Relaxed structures from a DFT study of SiH4 adsorbed on bare bixbyite Y2O3(111)

They can include metastable forms and reference structures, such as a clean host or a free molecule. Learned potentials proposed many of the starting structures, and made any amorphous part.

A slab (H4O72SiY48), relaxed in r2SCAN+rVV10 with the first 40 atoms held:
125
Lattice="14.9658 0 0 -7.4829 12.9608 0 0 0 25" pbc="T T F"
O -0.028 6.558 5
O -1.793 9.699 5
O 1.81 9.658 5.001
O 3.585 6.307 5.317
O -3.818 6.697 5.316
O 0.222 12.912 5.317
O 9.199 3.11 5.449
O 7.665 6.412 5.45
O 10.955 0.029 5.457
O 5.573 3.434 5.451
O 2.027 3.454 5.459
O 9.457 9.473 5.458
Y 7.277 2.026 5.811
Y 9.565 5.29 5.811
Y 5.596 5.64 5.811
Y -0.003 8.639 5.75
Y -1.866 5.791 5.893
Y 3.393 8.45 5.894
Y -1.538 11.675 5.894
Y 11.103 2.109 6.04
Y 3.754 2.286 6.041
Y 1.62 5.535 6.039
Y 7.582 8.562 6.041
Y -3.504 8.785 6.039
Y 1.873 11.597 6.039
Y 0.318 2.337 6.259
Y -5.621 11.512 6.259
Y 5.294 12.068 6.259
O 1.976 0.774 6.368
O 13.301 1.325 6.368
O 7.161 10.857 6.368
O 5.379 0.816 6.641
O 11.563 4.25 6.64
O 5.496 7.889 6.642
O -0.355 4.382 6.806
O 3.86 10.463 6.805
O -3.515 11.072 6.805
O -1.696 7.598 7.076
O 1.743 7.694 7.076
O -0.058 10.624 7.076
O 7.545 2.291 7.984
O 5.675 5.269 7.985
O 9.204 5.397 7.98
O 10.993 1.9 8.212
O 3.636 2.488 8.22
O 7.817 8.576 8.213
O 0.289 2.112 8.438
O 2.01 5.126 8.359
O -4.051 8.654 8.354
O -5.804 11.65 8.437
O 2.034 12.132 8.352
O 5.505 12.157 8.437
Y 2.137 0.877 8.832
Y 5.588 1.335 8.831
Y 13.13 1.41 8.836
Y 11.006 4.159 8.809
Y 5.849 7.459 8.811
Y 7.169 10.67 8.833
Y -0.004 4.32 9.013
Y 7.477 4.321 9.035
Y -3.748 10.799 9.014
Y 3.737 10.805 9.018
Y 9.104 1.18 9.22
Y 3.95 4.479 9.228
Y 1.821 7.229 9.198
Y 9.38 7.298 9.224
Y -2.147 7.757 9.197
Y 0.303 10.92 9.187
O -0.298 6.527 9.594
O 1.978 9.443 9.594
O -1.693 9.943 9.594
O -2.013 3.511 9.671
O 5.441 9.466 9.68
O -3.444 12.943 9.674
O 7.16 0.044 9.823
O 11.33 6.151 9.818
O 3.955 6.745 9.814
O 5.763 3.235 10.104
O 9.279 3.366 10.075
O 7.411 6.365 10.052
O 13.205 0.941 10.962
O 1.682 1.04 10.953
O 7.534 10.977 10.957
O 0.346 4.26 11.226
O -3.981 10.526 11.225
O 3.604 11.152 11.232
O 9.473 0.79 11.373
O 3.377 4.403 11.412
O 9.582 7.824 11.396
O 1.65 7.325 11.662
O -1.991 7.857 11.661
O 0.305 10.695 11.659
Y -0.328 6.305 11.775
Y 2.187 9.53 11.777
Y -1.893 10.072 11.771
Y -1.614 3.109 11.979
Y 11.203 6.352 11.991
Y 3.84 6.562 11.988
Y 5.606 10.007 11.996
Y -3.98 12.822 11.991
Y -0.015 12.887 12.033
Y 1.837 2.842 12.145
Y 9.014 9.928 12.143
Y 11.559 0.187 12.164
Y 9.437 2.993 12.244
Y 7.682 6.621 12.222
Y 5.286 3.429 12.265
Y 7.478 12.957 12.281
O 5.74 5.59 12.53
O -1.968 12.127 12.543
O -2.035 5.184 12.567
O 9.386 5.19 12.561
O 4.002 8.627 12.58
O 3.78 1.945 12.721
O 7.212 2.176 12.652
O 11.399 2.352 12.703
O 7.254 8.694 12.713
O 0.012 2.076 13.031
O -5.692 11.904 13.025
O 5.668 11.941 13.033
H 8.211 0.66 14.07
Si 7.277 2.061 14.356
H 6.241 3.259 14.447
H 8.5 2.814 14.815
H 6.599 1.292 15.439

A slab (H4O72SiY48), relaxed in r2SCAN+rVV10 with the first 40 atoms held:
125
Lattice="14.9658 0 0 -7.4829 12.9608 0 0 0 25" pbc="T T F"
O -0.028 6.558 5
O -1.793 9.699 5
O 1.81 9.658 5.001
O 3.585 6.307 5.317
O -3.818 6.697 5.316
O 0.222 12.912 5.317
O 9.199 3.11 5.449
O 7.665 6.412 5.45
O 10.955 0.029 5.457
O 5.573 3.434 5.451
O 2.027 3.454 5.459
O 9.457 9.473 5.458
Y 7.277 2.026 5.811
Y 9.565 5.29 5.811
Y 5.596 5.64 5.811
Y -0.003 8.639 5.75
Y -1.866 5.791 5.893
Y 3.393 8.45 5.894
Y -1.538 11.675 5.894
Y 11.103 2.109 6.04
Y 3.754 2.286 6.041
Y 1.62 5.535 6.039
Y 7.582 8.562 6.041
Y -3.504 8.785 6.039
Y 1.873 11.597 6.039
Y 0.318 2.337 6.259
Y -5.621 11.512 6.259
Y 5.294 12.068 6.259
O 1.976 0.774 6.368
O 13.301 1.325 6.368
O 7.161 10.857 6.368
O 5.379 0.816 6.641
O 11.563 4.25 6.64
O 5.496 7.889 6.642
O -0.355 4.382 6.806
O 3.86 10.463 6.805
O -3.515 11.072 6.805
O -1.696 7.598 7.076
O 1.743 7.694 7.076
O -0.058 10.624 7.076
O 7.553 2.281 7.974
O 5.679 5.274 7.977
O 9.209 5.408 7.981
O 10.997 1.899 8.211
O 3.627 2.486 8.21
O 7.815 8.574 8.216
O 0.289 2.113 8.435
O 2.005 5.129 8.356
O -4.053 8.656 8.364
O -5.803 11.65 8.444
O 2.037 12.13 8.355
O 5.51 12.152 8.443
Y 2.137 0.88 8.828
Y 5.581 1.339 8.806
Y 13.134 1.414 8.829
Y 11.011 4.167 8.812
Y 5.848 7.452 8.809
Y 7.179 10.663 8.853
Y -0.003 4.32 9.018
Y 7.481 4.319 9.014
Y -3.742 10.8 9.018
Y 3.741 10.797 9.014
Y 9.11 1.179 9.215
Y 3.948 4.476 9.223
Y 1.824 7.225 9.2
Y 9.373 7.302 9.24
Y -2.144 7.763 9.204
Y 0.309 10.927 9.201
O -0.297 6.529 9.598
O 1.978 9.441 9.599
O -1.684 9.95 9.6
O -2.013 3.513 9.673
O 5.445 9.462 9.687
O -3.439 12.945 9.67
O 7.145 0.061 9.816
O 11.325 6.163 9.835
O 3.961 6.738 9.817
O 5.752 3.235 10.05
O 9.28 3.353 10.042
O 7.402 6.353 10.058
O 1.69 1.058 10.946
O 13.22 0.945 10.951
O 7.537 10.913 10.997
O 0.346 4.262 11.231
O -3.962 10.527 11.236
O 3.631 11.13 11.235
O 9.473 0.741 11.382
O 3.392 4.386 11.386
O 9.536 7.824 11.42
O 1.659 7.314 11.669
O -1.983 7.868 11.665
O 0.323 10.738 11.666
Y -0.327 6.304 11.778
Y 2.185 9.523 11.778
Y -1.855 10.089 11.783
Y 7.388 0.073 11.991
Y -1.627 3.109 11.991
Y 11.205 6.369 12.01
Y 3.855 6.521 11.989
Y 5.576 10.039 11.989
Y -3.967 12.84 11.982
Y 11.57 0.198 12.139
Y 1.858 2.854 12.144
Y 9.37 2.979 12.21
Y 5.398 3.343 12.217
Y 7.705 6.541 12.249
Y 9.091 9.947 12.197
Y 0.005 0.009 12.274
O 9.396 5.173 12.526
O 7.297 2.221 12.568
O -2.04 5.189 12.568
O 5.762 5.518 12.551
O 4.023 8.604 12.555
O -1.97 12.133 12.564
O 3.812 1.951 12.714
O 11.381 2.329 12.712
O 7.237 8.691 12.876
O 0.017 2.082 13.025
O -5.675 11.954 13.004
O 5.67 11.954 13.025
H 8.972 9.261 14.37
H 7.673 7.041 14.531
Si 7.596 8.573 14.668
H 6.313 9.291 14.972
H 8.042 8.467 16.123
